Relaxed structures: Tc3Au on amorphous HfSiO4

The learned potential PET-MAD made the oxide and the electrode by melting and quenching. DFT then relaxed the atoms toward forces of 0.1 eV/Å.

A periodic stack of oxide and electrode (Au20Hf19O76Si19Tc61), relaxed in r2SCAN:
195
Lattice="10.5 0 0 0 10.5 0 0 0 27.4228" pbc="T T T"
O 6.722 7.115 0.066
O 6.213 2.263 0.255
Si 9.473 1.709 0.408
O 5.017 9.178 0.492
O 0.468 1.038 0.563
O 1.237 8.949 0.612
Hf 5.026 0.82 1.095
O 3.279 6.59 1.091
Hf 9.61 8.136 1.128
Si 6.34 8.343 1.056
O 7.782 9.12 1.149
O 5.258 4.864 1.281
O 10.251 6.289 1.364
O 3.033 0.85 1.687
O 8.587 1.6 1.721
Si 3.819 5.333 1.924
Hf 6.558 3.555 1.982
O 2.748 4.11 2.034
O 8.291 4.525 1.975
Hf 1.332 10.301 2.223
O 6.252 0.254 2.448
O 4.874 2.366 2.462
Si 9.317 5.623 2.527
O 5.96 7.745 2.517
O 9.938 9.601 2.508
O 8.44 7.038 2.762
Hf 3.033 2.449 3.03
Hf 8.12 0.025 3.123
O 2.284 8.914 3.204
O 4.037 5.823 3.44
Si 7.121 7.558 3.645
O 1.314 1.178 3.744
O 6.242 4.024 3.867
O 10.076 5.308 3.895
O 7.575 8.954 4.239
O 6.732 6.466 4.738
O 8.705 0.954 4.752
Si 2.253 8.629 4.795
Si 3.482 5.999 4.937
O 3.162 2.172 5.02
Si 6.139 5.006 5.119
O 0.8 7.953 5.138
O 2.081 5.283 5.208
O 3.42 7.599 5.249
Si 1.987 1.1 5.301
O 2.492 10.067 5.514
Hf 0.303 6.092 5.583
O 4.663 5.28 5.792
O 6.918 4.338 6.339
O 0.897 1.407 6.449
Hf 9.366 1.343 6.531
O 9.328 3.282 6.469
O 9.08 5.874 6.551
Si 8.39 4.493 6.953
Au 5.029 9.525 7.429
Au 0.065 8.836 7.478
Au 7.874 9.42 7.487
Au 6.746 1.453 8.118
Au 4.051 5.081 8.158
Au 1.218 6.009 8.415
O 8.077 4.335 8.564
Au 2.697 8.521 8.569
Tc 1.138 1.383 8.892
Tc 3.585 0.68 9.147
Tc 9.559 0.117 9.375
Tc 6.218 3.858 9.631
Tc 8.71 2.572 9.68
Tc 3.648 2.835 9.681
Au 8.094 7.64 9.659
Tc 1.036 3.593 9.809
Tc 6.215 9.865 9.777
Au 5.204 7.197 9.941
Tc 9.36 5.167 9.991
Tc 0.354 8.051 10.015
Tc 3.08 5.368 10.545
Tc 1.561 10.094 10.689
Tc 5.73 1.58 10.801
Tc 4.237 9.684 11.149
Tc 2.801 7.69 11.243
Tc 7.929 0.741 11.444
Tc 0.041 1.506 11.448
Tc 0.878 6.084 11.566
Tc 7.345 3.586 11.713
Tc 9.573 9.138 11.736
Tc 9.829 3.834 11.944
Tc 6.88 8.619 11.905
Au 4.627 3.801 11.994
Tc 6.39 5.996 12.037
Tc 8.825 6.594 12.089
Tc 1.938 3.705 12.195
Au 2.735 0.973 12.857
Au 5.552 0.164 13.198
Tc 3.004 5.991 13.447
Tc 2.084 8.722 13.36
Tc 4.877 7.917 13.452
Tc 8.716 2.016 13.572
Tc 0.14 10.472 13.637
Tc 0.24 5.304 13.819
Tc 8.138 9.957 13.842
Tc 6.168 2.759 13.961
Tc 8.102 4.811 13.962
Tc 0.658 2.534 14.128
Tc 10.005 7.931 14.093
Tc 5.336 5.243 14.225
Tc 3.382 3.383 14.408
Tc 7.341 7.315 14.357
Tc 1.72 6.962 15.318
Tc 3.487 9.228 15.283
Tc 4.356 1.167 15.376
Tc 6.105 9.219 15.502
Tc 1.942 1.072 15.662
Tc 7.179 1.149 15.701
Tc 9.398 3.63 15.68
Tc 1.517 4.273 15.917
Tc 9.548 0.953 16.014
Tc 4.766 7.059 16.027
Tc 0.837 9.372 16.044
Tc 9.728 6.23 16.14
Tc 8.713 8.952 16.078
Tc 7.092 5.19 16.187
Tc 5.406 3.4 16.366
Tc 2.98 2.774 17.21
Tc 7.18 7.401 17.168
Tc 2.656 7.735 17.372
Tc 5.209 1.117 17.545
Tc 7.881 3.043 17.574
Au 3.716 5.308 17.95
Tc 0.892 5.633 17.878
Au 5.024 8.948 18.014
Au 0.2 2.988 18.09
Au 2.748 10.448 18.073
Tc 8.832 5.146 18.222
Au 10.37 8.072 18.232
Au 0.046 0.278 18.442
Au 7.726 0.468 18.507
Au 5.46 3.393 18.995
O 7.476 6.473 19.053
O 6.626 8.749 20.096
Si 6.733 7.167 20.307
O 5.278 6.617 20.653
O 2.119 5.821 20.987
Hf 4.02 5.261 21.1
Hf 6.323 10.395 21.104
O 5.214 3.63 21.295
O 4.477 0.375 21.39
O 9.544 9.102 21.516
O 10.214 6.585 21.623
O 7.698 6.954 21.59
O 6.971 1.629 22.038
Si 9.082 7.627 21.984
Si 0.996 5.752 22.116
O 1.997 10.155 22.052
Si 3.262 0.596 22.424
O 10.399 1.64 22.488
Si 6.116 3.041 22.475
O 0.597 4.242 22.451
O 2.729 2.117 22.605
Hf 0.187 10.144 22.747
O 6.795 9.34 22.776
O 7.468 3.851 22.888
O 3.939 5.542 23.043
Hf 8.624 2.242 23.214
O 1.364 6.462 23.575
Hf 1.274 2.88 23.693
O 8.894 7.854 23.661
O 5.236 2.726 23.777
O 3.789 0.127 23.925
O 9.049 0.281 24.006
Si 7.301 8.436 23.993
O 6.595 7.062 24.375
O 0.641 9.187 24.489
O 9.655 3.201 24.657
Hf 3.106 5.708 24.785
O 7.303 1.667 25
O 2.101 4.069 24.987
O 1.619 1.188 25.126
Hf 0.088 7.183 25.08
Si 8.096 0.304 25.309
Si 3.168 0.6 25.325
O 7.324 9.394 25.349
Hf 5.675 2.834 25.706
O 4.739 4.608 25.741
O 9.618 5.585 25.753
Si 9.029 4.098 25.898
O 7.374 4.288 25.924
O 4.347 7.107 25.88
Hf 6.133 6.074 25.974
O 1.817 7.013 26.037
O 4.231 1.437 26.225
O 2.748 9.838 26.273
Hf 0.657 10.083 26.357
O 9.825 8.438 26.54
O 9.08 0.577 26.596
O 9.455 3.187 27.183
Hf 3.181 7.994 27.218

A periodic stack of oxide and electrode (Au20Hf19O76Si19Tc61), relaxed in r2SCAN:
195
Lattice="10.5 0 0 0 10.5 0 0 0 27.2974" pbc="T T T"
Hf 9.505 4.78 0.05
O 0.985 4.484 0.226
O 4.771 0.878 0.28
O 8.478 1.045 0.372
O 2.2 10.421 0.383
O 3.42 5.335 0.532
O 1.332 7.574 0.493
O 2.968 2.685 0.804
O 7.163 8.86 0.905
Hf 5.367 9.507 0.899
Si 2.353 4.228 0.995
Hf 0.813 9.401 1.264
O 9.498 3.164 1.534
Hf 8.206 7.364 1.596
Si 9.252 1.592 1.679
O 5.458 3.908 1.757
Hf 4.668 2.18 1.931
O 9.153 5.531 2.019
O 0.078 0.746 2.085
O 6.545 6.386 2.144
O 6.031 0.67 2.437
O 4.37 8.908 2.497
O 2.247 4.3 2.598
O 9.654 8.501 2.64
Si 6.013 5.028 2.824
O 8.393 1.542 3.083
O 2.011 9.904 3.174
O 7.197 4.201 3.535
Hf 9.136 4.157 3.518
Si 7.147 0.599 3.612
Si 3.384 9.137 3.702
O 3.955 2.097 3.761
O 7.604 9.556 3.838
O 4.842 5.366 3.917
Si 1.534 4.247 4.02
O 0.598 2.863 4.087
O 0.415 5.4 4.148
Si 9.099 8.961 4.135
Hf 0.895 0.818 4.163
O 2.873 7.797 4.447
O 9.956 10.184 4.734
O 4.071 10.067 4.872
O 6.658 1.263 4.984
O 9.038 7.671 5.08
O 2.667 4.331 5.151
Si 4.18 4.957 5.33
O 8.959 4.613 5.445
Hf 4.907 1.917 5.483
O 1.865 0.484 5.831
O 5.024 3.788 6.05
Hf 9.969 6.171 5.964
Si 2.78 7.394 6.03
O 3.964 6.286 6.261
Si 3.232 10.261 6.313
O 1.329 6.839 6.367
O 3.085 8.761 6.904
O 4.16 0.865 7.015
Au 8.492 10.456 8.213
Au 8.065 7.606 8.467
Au 1.133 3.136 8.599
Au 9.422 5.256 8.564
Au 3.565 5.139 8.828
Au 1.294 7.624 9.092
Au 4.871 2.695 9.215
Au 5.275 7.42 9.221
Au 0.333 0.049 9.595
Tc 9.244 2.743 9.86
Tc 7.237 1.293 10.142
Tc 1.052 5.102 10.344
Tc 2.465 1.638 10.392
Tc 7.415 4.3 10.438
Tc 7.174 9.368 10.418
Tc 2.728 9.471 10.625
Au 9.744 7.914 10.795
Tc 4.62 0.498 10.897
Tc 7.301 6.639 10.968
Tc 3.006 6.793 11.028
Tc 3.115 3.975 11.237
Tc 5.12 5.633 11.529
Tc 9.524 4.92 11.573
Tc 5.747 2.928 11.735
Tc 5.209 8.514 11.739
Tc 9.17 0.088 11.864
Tc 8.366 2.462 12.118
Tc 1.261 0.388 12.214
Tc 0.955 3.068 12.261
Tc 1.38 8.116 12.433
Tc 6.466 0.4 12.629
Tc 3.373 1.934 12.81
Tc 7.866 8.659 12.752
Tc 1.741 5.421 13.018
Tc 3.278 9.65 13.113
Tc 7.389 4.457 13.398
Tc 3.802 7.09 13.452
Tc 4.299 4.417 13.555
Tc 6.312 6.555 13.674
Au 9.677 6.803 13.671
Au 9.869 1.6 14.054
Tc 9.856 4.219 14.1
Tc 6.198 2.378 14.171
Tc 5.855 8.964 14.327
Au 10.147 9.441 14.263
Tc 1.959 3.483 14.733
Tc 1.809 0.967 14.838
Tc 1.651 7.66 14.869
Tc 7.632 0.333 15.035
Au 4.453 0.583 15.037
Tc 7.998 8.184 15.427
Tc 3.288 5.687 15.586
Tc 5.884 4.581 15.726
Tc 8.122 2.982 15.781
Tc 0.548 5.589 15.9
Tc 8.246 5.678 15.938
Tc 3.792 8.481 15.956
Tc 4.069 2.96 16.239
Tc 5.739 6.978 16.29
Tc 0.102 2.845 16.417
Tc 9.861 0.461 16.555
Tc 1.454 9.631 16.586
Tc 6.255 9.618 16.972
Tc 6.187 1.573 17.097
Tc 2.097 4.161 17.404
Tc 3.773 0.006 17.53
Tc 2.346 6.998 17.649
Tc 9.398 5.041 17.791
Tc 7.664 7.576 17.832
Au 10.272 7.803 17.832
Tc 4.402 5.304 17.914
Tc 6.836 3.982 17.979
Au 1.734 1.578 18.197
Au 8.782 2.234 18.362
Tc 4.382 8.105 18.476
Tc 4.485 2.664 18.587
Au 8.479 10.01 18.569
Tc 2.08 9.116 18.886
Tc 6.569 5.956 19.104
Au 4.283 0.04 20.067
Au 6.487 8.708 20.063
O 10.334 1.527 20.468
O 0.778 9.411 20.552
O 9.801 4.187 20.841
O 4.286 3.323 20.919
O 7.362 5.348 21.041
O 9.585 6.832 21.109
Si 0.108 0.185 21.31
Si 0.007 2.859 21.442
O 1.637 3.023 21.484
Si 8.919 5.413 21.5
Hf 5.456 4.83 21.681
O 9.271 9.84 21.84
Si 3.165 2.731 21.937
Hf 0.175 8.074 22.146
O 3.465 1.158 22.236
O 4.226 6.178 22.287
O 2.151 8.56 22.584
O 0.951 0.436 22.701
O 9.736 2.315 22.764
O 9.085 5.275 23.123
O 0.988 6.326 23.052
O 3.459 3.577 23.301
O 6.293 4.419 23.408
O 6.61 0.457 23.482
Hf 2.954 6.968 23.525
Hf 8.216 9.762 23.522
Hf 2.855 10.265 23.508
O 7.004 8.208 23.672
O 0.765 3.88 23.895
Si 0.017 5.271 23.906
O 9.819 8.408 24.009
O 4.287 8.58 24.019
Hf 0.351 1.981 24.415
Si 5.756 8.229 24.704
O 9.073 0.499 24.937
Si 5.937 0.597 24.936
O 4.322 0.789 24.886
Si 3.25 3.899 24.883
O 1.758 0.454 25.015
O 2.977 5.512 25.027
O 1.901 7.81 25.247
Hf 6.219 4.811 25.306
O 10.287 5.768 25.421
O 5.647 6.747 25.361
O 2.197 2.832 25.516
O 6.134 9.583 25.648
O 4.648 3.659 25.68
O 6.871 1.676 25.754
O 9.61 2.666 25.935
Hf 10.468 7.841 25.93
Si 8.465 1.498 26.109
Hf 3.037 1.23 26.544
O 7.716 4.466 26.475
Hf 2.95 6.95 26.818
O 10.116 9.417 27.037
O 4.263 8.3 27.109
O 9.061 6.87 27.181

A periodic stack of oxide and electrode (Au20Hf19O76Si19Tc61), relaxed in r2SCAN:
195
Lattice="10.5 0 0 0 10.5 0 0 0 27.2008" pbc="T T T"
O 4.356 10.089 0.03
Hf 0.055 2.645 0.277
O 8.644 2.313 0.405
O 4.803 3.245 0.362
O 1.97 5.965 0.499
Hf 8.958 6.855 0.693
Si 0.853 9.516 0.804
O 10.409 8.227 0.886
O 6.827 10.408 1.051
O 4.139 7.652 1.169
Si 3.821 9.223 1.331
O 0.022 0.332 1.422
O 7.481 7.743 1.416
O 2.241 9.368 1.64
O 6.624 3.279 1.902
O 0.781 3.069 2.049
O 9.48 5.489 2.036
Hf 3.097 6.229 2.021
Si 5 3.748 2.152
O 3.291 4.081 2.168
O 5.241 5.412 2.449
O 4.712 9.753 2.56
Hf 6.862 9.182 2.694
O 2.888 1.588 2.811
Si 2.162 3.012 2.828
Si 9.825 0.269 2.98
O 8.746 9.593 3.128
O 9.078 1.662 3.288
O 1.939 6.851 3.45
O 5.031 2.894 3.605
Si 9.185 5.519 3.613
Hf 7.25 2.259 3.669
O 7.578 5.361 3.823
Si 6.088 6.037 3.817
O 6.132 7.62 3.797
O 6.367 0.527 3.902
O 0.573 0.009 3.958
Hf 4.249 0.73 3.99
O 9.835 6.892 4.212
O 1.969 3.65 4.304
O 9.87 4.295 4.453
Si 0.897 7.02 4.694
O 3.069 9.831 4.656
O 5.231 5.384 5.022
Si 1.541 9.943 5.125
Si 0.783 4.221 5.281
O 6.945 2.917 5.46
O 1.04 8.42 5.477
O 1.162 5.756 5.689
O 3.951 1.76 5.768
Hf 5.019 3.566 5.831
O 1.489 0.45 6.38
O 0.75 3.206 6.51
O 3.401 3.901 7.003
Au 8.783 8.275 7.004
Hf 2.324 2.12 7.107
Au 8.412 3.289 7.298
Au 8.163 0.544 7.377
Au 6.394 5.553 7.652
Au 3.065 7.086 8.121
Au 0.951 9.041 8.395
Tc 6.134 2.943 8.701
Au 3.812 9.591 8.661
Tc 6.72 8.08 8.752
Tc 3.878 4.534 8.898
Au 10.475 1.227 9.046
Tc 8.928 6.656 9.2
Tc 6.36 10.456 9.388
Au 3.941 1.639 9.487
Tc 9.621 3.987 9.508
Tc 8.856 9.443 9.513
Au 1.091 5.871 9.604
Tc 7.471 4.657 9.879
Tc 5.023 6.525 9.914
Au 1.756 3.168 9.966
Tc 7.968 1.738 10.082
Tc 1.845 10.485 10.606
Tc 5.06 3.922 10.834
Tc 2.609 8 10.805
Tc 10.468 8.096 10.774
Tc 5.217 8.809 10.944
Tc 7.248 7.239 11.098
Tc 3.119 5.49 11.512
Tc 9.964 2.764 11.642
Tc 7.456 9.912 11.618
Tc 9.996 0.132 11.658
Au 5.739 1.574 11.762
Au 9.524 5.741 11.875
Tc 1.763 1.674 12.437
Au 7.385 4.004 12.423
Tc 1.264 4.25 12.55
Tc 5.318 5.676 12.692
Au 3.958 10.42 12.672
Tc 8.198 1.547 12.893
Tc 9.164 8.342 12.92
Tc 3.766 7.737 13.044
Tc 1.421 9.462 12.995
Tc 1.172 6.969 13.065
Tc 6.334 8.107 13.326
Tc 3.916 3.112 13.391
Tc 9.493 3.755 14.08
Tc 3.157 5.394 14.246
Tc 10.347 0.779 14.321
Tc 8.021 6.055 14.292
Tc 7.581 10.132 14.332
Tc 5.481 1.584 14.663
Tc 1.527 3.121 14.742
Tc 2.583 0.606 14.785
Tc 6.218 4.322 14.912
Tc 0.367 5.681 14.967
Tc 2.351 8.219 15.131
Tc 10.252 8.647 15.089
Tc 5.204 6.69 15.252
Tc 4.826 9.429 15.257
Tc 8.036 1.915 15.418
Tc 7.569 8.141 15.697
Tc 3.74 3.649 16.101
Tc 8.536 4.383 16.343
Tc 10.227 2.485 16.465
Tc 1.325 10.116 16.643
Tc 9.16 10.327 16.616
Tc 4.182 0.921 16.811
Tc 5.973 2.894 16.841
Tc 9.218 6.711 16.797
Tc 6.614 0.149 16.861
Tc 1.52 4.725 16.867
Tc 2.107 1.946 17.097
Tc 1.034 7.217 17.093
Au 3.639 6.238 17.403
Tc 5.832 8.27 17.438
Au 6.498 5.658 17.501
Tc 3.366 8.906 17.526
Au 8.121 2.186 18.301
Au 9.923 4.53 18.572
Au 0.087 0.963 18.724
Tc 5.011 10.113 18.747
O 0.305 5.667 20.463
O 10.073 8.646 20.475
Si 10.137 7.082 20.934
O 2.389 0.706 21.03
O 5.106 10.304 20.975
O 8.586 6.691 21.122
O 7.767 9.949 21.084
O 10.212 0.54 21.453
O 0.948 2.968 21.483
Si 9.326 9.669 21.531
Si 1.079 1.385 21.732
Si 3.571 10.318 21.712
O 5.324 5.167 21.754
O 3.195 8.771 21.802
Si 6.38 9.535 21.777
O 6.148 7.949 22.036
Hf 7.014 6.037 22.084
Hf 0.671 4.801 22.316
O 0.613 7.186 22.308
O 2.507 5.499 22.478
O 7.863 4.309 22.729
O 9.203 8.998 23.011
O 7.179 1.633 23.102
O 3.797 0.531 23.155
Hf 4.184 4.77 23.279
Hf 2.632 7.585 23.286
O 1.309 1.252 23.398
O 6.148 9.926 23.354
O 9.607 2.641 23.522
Si 8.002 2.907 23.5
O 5.072 3.092 23.647
O 9.865 5.681 23.727
O 1.302 9.11 23.904
O 4.368 6.641 23.952
Hf 5.451 1.299 24.129
O 7.028 6.511 24.11
O 1.304 3.779 24.172
Hf 10.264 7.754 24.182
Si 0.496 2.378 24.298
Hf 5.692 8.171 24.329
O 3.768 8.921 24.639
O 1.518 6.755 24.857
Hf 2.411 10.413 24.956
O 7.642 3.372 25.053
Hf 8.4 5.335 25.094
O 3.648 1.666 25.526
O 3.622 4.433 25.464
O 0.42 1.653 25.706
O 9.172 7.124 25.802
O 6.354 9.054 25.935
Hf 1.621 5.104 25.994
O 6.217 1.219 26.073
Si 3.592 3.057 26.388
O 10.253 4.409 26.401
O 1.389 9.843 26.515
Si 5.984 10.296 26.922
O 2.114 3.212 26.995
O 7.628 5.119 26.957
Hf 7.047 3.144 27.079

A periodic stack of oxide and electrode (Au20Hf19O76Si19Tc61), relaxed in r2SCAN:
195
Lattice="10.5 0 0 0 10.5 0 0 0 26.8399" pbc="T T T"
O 8.395 1.538 0.113
Hf 3.925 1.118 0.536
Si 9.933 1.312 0.531
O 2.525 9.656 0.48
O 5.709 1.976 0.596
O 8.893 6.264 0.566
O 10.213 10.229 0.732
Si 7.228 2.227 1.004
O 0.912 4.28 0.975
O 7.557 3.785 1.097
O 6.089 6.976 1.231
Hf 0.124 6.052 1.426
O 8.51 8.587 1.665
O 5.031 10.265 1.833
O 0.683 8.164 1.878
Si 2.257 8.875 1.883
O 2.706 1.571 2.027
O 10.241 1.966 2.01
O 3.147 4.655 2.033
Hf 7.503 5.508 2.027
Si 9.89 9.28 2.002
O 3.354 7.73 2.064
Hf 1.655 3.061 2.442
O 7.404 1.32 2.459
Si 5.979 0.513 2.899
O 9.334 5.415 2.913
O 2.167 9.85 3.147
Hf 4.972 7.815 3.253
O 9.934 10.03 3.419
O 6.635 4.443 3.489
Si 2.979 5.156 3.605
O 1.35 5.639 3.583
O 6.981 7.033 3.596
O 5.263 1.584 3.84
O 6.468 9.7 3.786
Hf 9.451 1.531 3.975
O 4.149 6.161 4.035
O 0.425 3.045 4.088
O 2.848 3.654 4.281
O 4.087 8.938 4.597
Si 2.744 9.841 4.679
O 8.618 3.282 4.79
Hf 10.184 4.922 4.774
Si 7.205 4.123 4.933
Si 7.873 7.129 4.944
O 9.433 7.571 4.901
O 8.346 0.112 5.29
O 2.987 0.852 5.253
Si 6.907 9.865 5.374
O 0.207 1.01 5.474
O 7.992 5.556 5.502
O 1.589 9.098 5.553
Hf 10.19 9.425 5.67
Hf 4.892 1.857 5.755
O 7.047 8.274 5.807
Hf 1.644 2.585 5.918
O 6.175 3.402 5.894
O 5.866 0.189 6.246
O 0.773 4.364 6.24
O 3.466 2.855 6.786
Au 9.353 0.833 8.123
Au 6.666 7.899 8.19
Au 9.476 8.555 8.182
Au 3.393 9.123 8.299
Au 0.986 2.44 8.749
Au 8.971 3.574 8.717
Au 1.395 7.059 8.683
Au 6.444 2.333 8.799
Tc 3.675 2.742 8.777
Au 6.818 5.181 9.121
Au 4.493 6.685 9.515
Tc 0.893 9.86 9.709
Tc 7.457 10.148 9.656
Tc 2.279 4.75 9.846
Tc 9.336 6.235 9.768
Tc 3.061 0.838 9.93
Tc 5.112 9.628 10.436
Tc 4.939 3.81 10.644
Tc 7.294 7.638 10.68
Tc 8.711 1.531 10.777
Tc 0.131 4.257 10.8
Tc 2.858 8.456 10.879
Tc 9.521 9.024 11.012
Tc 5.631 1.345 11.247
Tc 0.725 1.301 11.334
Tc 0.696 6.992 11.299
Tc 7.472 3.651 11.532
Tc 3.394 5.561 11.75
Tc 6.037 5.91 11.786
Tc 7.215 9.979 12.129
Au 2.505 3.061 12.202
Tc 8.852 5.733 12.161
Tc 3.437 0.413 12.326
Tc 1.263 9.474 12.449
Tc 5.115 8.484 12.703
Tc 9.563 0.271 12.922
Tc 9.752 3.15 13.102
Tc 5.136 3.39 13.125
Tc 0.839 5.276 13.101
Tc 7.475 1.87 13.332
Tc 9.908 7.843 13.43
Au 2.692 7.393 13.471
Tc 7.406 7.492 13.669
Tc 5.444 0.41 13.906
Tc 1.207 1.38 13.96
Tc 7.251 4.406 14.122
Tc 5.106 6.147 14.129
Tc 3.059 4.712 14.438
Tc 3.096 9.73 14.607
Tc 7.941 9.85 14.742
Tc 9.438 5.493 14.819
Tc 3.449 2.194 14.901
Tc 0.41 9.611 15.072
Tc 0.697 3.579 15.326
Tc 5.522 8.608 15.266
Tc 9.388 1.574 15.357
Tc 0.935 7.059 15.399
Tc 6.481 2.015 15.71
Tc 5.399 4.193 15.903
Tc 6.833 6.392 16.01
Tc 8.991 7.807 16.039
Tc 3.41 6.992 16.089
Tc 4.55 0.319 16.389
Tc 8.523 3.74 16.4
Tc 1.942 0.818 16.471
Tc 2.352 4.743 16.864
Tc 1.99 8.864 17.076
Tc 7.104 9.589 17.067
Tc 9.613 10.069 17.132
Tc 0.026 5.33 17.232
Tc 8.088 1.453 17.627
Au 3.736 2.644 17.688
Au 0.325 2.512 17.849
Tc 10.496 7.654 17.98
Au 4.722 8.564 18
Au 4.908 5.761 18.058
Tc 5.839 0.73 18.375
Au 6.337 3.475 18.446
Au 2.447 6.746 18.778
Au 0.995 0.021 19.008
Au 8.89 4.125 19.044
O 9.687 7.519 19.956
O 7.423 8.936 20.385
O 5.727 0.461 20.506
O 3.892 2.347 20.668
Si 8.856 8.575 20.957
O 10.08 5.054 21.273
Si 10.262 6.62 21.282
O 4.977 8.524 21.317
Si 6.205 9.575 21.259
Si 5.222 1.802 21.377
O 0.776 2.441 21.411
O 6.465 2.791 21.647
O 9.774 9.72 21.557
O 1.013 7.411 21.844
O 2.185 10.384 22.035
Hf 2.504 1.854 22.074
O 8.902 7.322 22.122
O 2.355 4.247 22.451
O 3.764 6.519 22.613
Hf 0.298 3.804 22.742
Si 4.863 7.695 22.72
O 6.755 9.947 22.714
O 4.649 1.307 22.835
Hf 0.826 9.276 22.753
O 6.309 7.074 23.03
Si 3.426 5.088 23.291
Hf 6.49 3.377 23.531
O 4.753 4.299 23.696
O 7.945 4.664 23.706
O 4.415 8.802 23.845
O 9.756 2.508 23.88
Hf 7.99 6.588 23.9
O 1.737 2.291 23.953
O 0.111 5.663 24.025
O 0.403 0.003 24.286
Hf 5.837 0.108 24.391
O 1.614 7.989 24.434
Si 0.396 1.594 24.588
O 6.655 1.847 24.676
O 2.632 5.476 24.735
Si 1.225 6.435 24.869
O 9.02 7.866 25.064
O 4.06 0.215 25.52
Hf 3.159 8.925 25.474
O 6.724 6.681 25.661
O 6.747 9.551 25.818
O 0.404 1.82 26.208
O 4.202 7.528 26.247
O 1.258 6.425 26.503
O 3.118 2.818 26.568
Si 5.41 6.534 26.624
Hf 7.888 8.173 26.598
O 4.827 5.064 26.687
Hf 2.887 4.652 26.796
